Relaxed structures: Pnma Ca2Ge(011) on I41/amd TiO2(101)

1 cell of Ca2Ge(011) on 4 of TiO2(101), with [100] along [010]; the film is strained by +0.3% and −0.6% in the plane and +0.2% along its normal. The learned potential PET-MAD placed the film on the substrate, for up to three pairs of terminations. DFT then relaxed up to 6 Å on each side of the interface, with the rest of the substrate held and the rest of the film rigid, and the same atoms of each slab alone.

The strained slab of Pnma Ca2Ge(011) alone (48 Ca and 24 Ge atoms), relaxed in r2SCAN+rVV10:
72
Lattice="-7.5706 0 0 0 -10.2416 0 0 0 38.4" pbc="T T F"
Ca -0.457 -10.176 7.114
Ca -5.43 -5.055 7.112
Ca -2.389 -7.295 7.785
Ca -3.496 -2.176 7.785
Ge -6.917 -7.484 8.061
Ge -6.539 -2.364 8.062
Ca -5.665 -9.964 9.232
Ge -2.724 -9.9 9.164
Ge -3.162 -4.779 9.163
Ca -0.219 -4.843 9.233
Ca -4.859 -6.841 10.45
Ca -1.025 -1.718 10.452
Ca -0.873 -8.072 10.929
Ca -5.011 -2.95 10.928
Ca -3.621 -10.087 12.078
Ca -2.263 -4.967 12.077
Ge -6.75 -5.163 12.183
Ge -6.704 -0.042 12.185
Ge -2.961 -7.511 13.438
Ge -2.921 -2.39 13.438
Ca -7.443 -2.596 13.549
Ca -6.01 -7.715 13.55
Ca -1.167 -9.746 14.639
Ca -4.715 -4.626 14.634
Ca -0.927 -5.758 15.247
Ca -4.956 -0.644 15.241
Ca -3.658 -7.793 16.331
Ca -2.225 -2.671 16.332
Ge -6.704 -7.998 16.444
Ge -6.75 -2.877 16.442
Ge -2.961 -5.226 17.698
Ge -2.921 -0.105 17.697
Ca -6.01 -5.429 17.809
Ca -7.443 -0.311 17.809
Ca -1.167 -7.461 18.899
Ca -4.715 -2.341 18.894
Ca -4.956 -8.601 19.501
Ca -0.927 -3.473 19.506
Ca -3.658 -5.508 20.59
Ca -2.225 -0.386 20.591
Ge -6.704 -5.713 20.703
Ge -6.75 -0.592 20.702
Ge -2.921 -8.061 21.957
Ge -2.961 -2.94 21.957
Ca -7.443 -8.267 22.068
Ca -6.01 -3.144 22.069
Ca -1.167 -5.176 23.158
Ca -4.715 -0.055 23.153
Ca -4.956 -6.315 23.76
Ca -0.927 -1.188 23.766
Ca -3.658 -3.223 24.849
Ca -2.225 -8.342 24.851
Ge -6.75 -8.548 24.961
Ge -6.704 -3.427 24.963
Ge -2.921 -5.776 26.216
Ge -2.961 -0.655 26.216
Ca -7.443 -5.982 26.328
Ca -6.01 -0.859 26.328
Ca -4.658 -7.98 27.476
Ca -1.224 -2.86 27.477
Ca -4.8 -4.112 27.948
Ca -1.082 -9.229 27.953
Ge -6.514 -6.144 29.224
Ca -1.88 -6.098 29.18
Ge -6.945 -1.021 29.227
Ca -4.004 -0.978 29.176
Ge -3.132 -8.584 30.367
Ge -2.751 -3.463 30.368
Ca -6.158 -8.742 30.609
Ca -7.298 -3.624 30.609
Ca -4.262 -5.887 31.316
Ca -1.633 -0.763 31.324
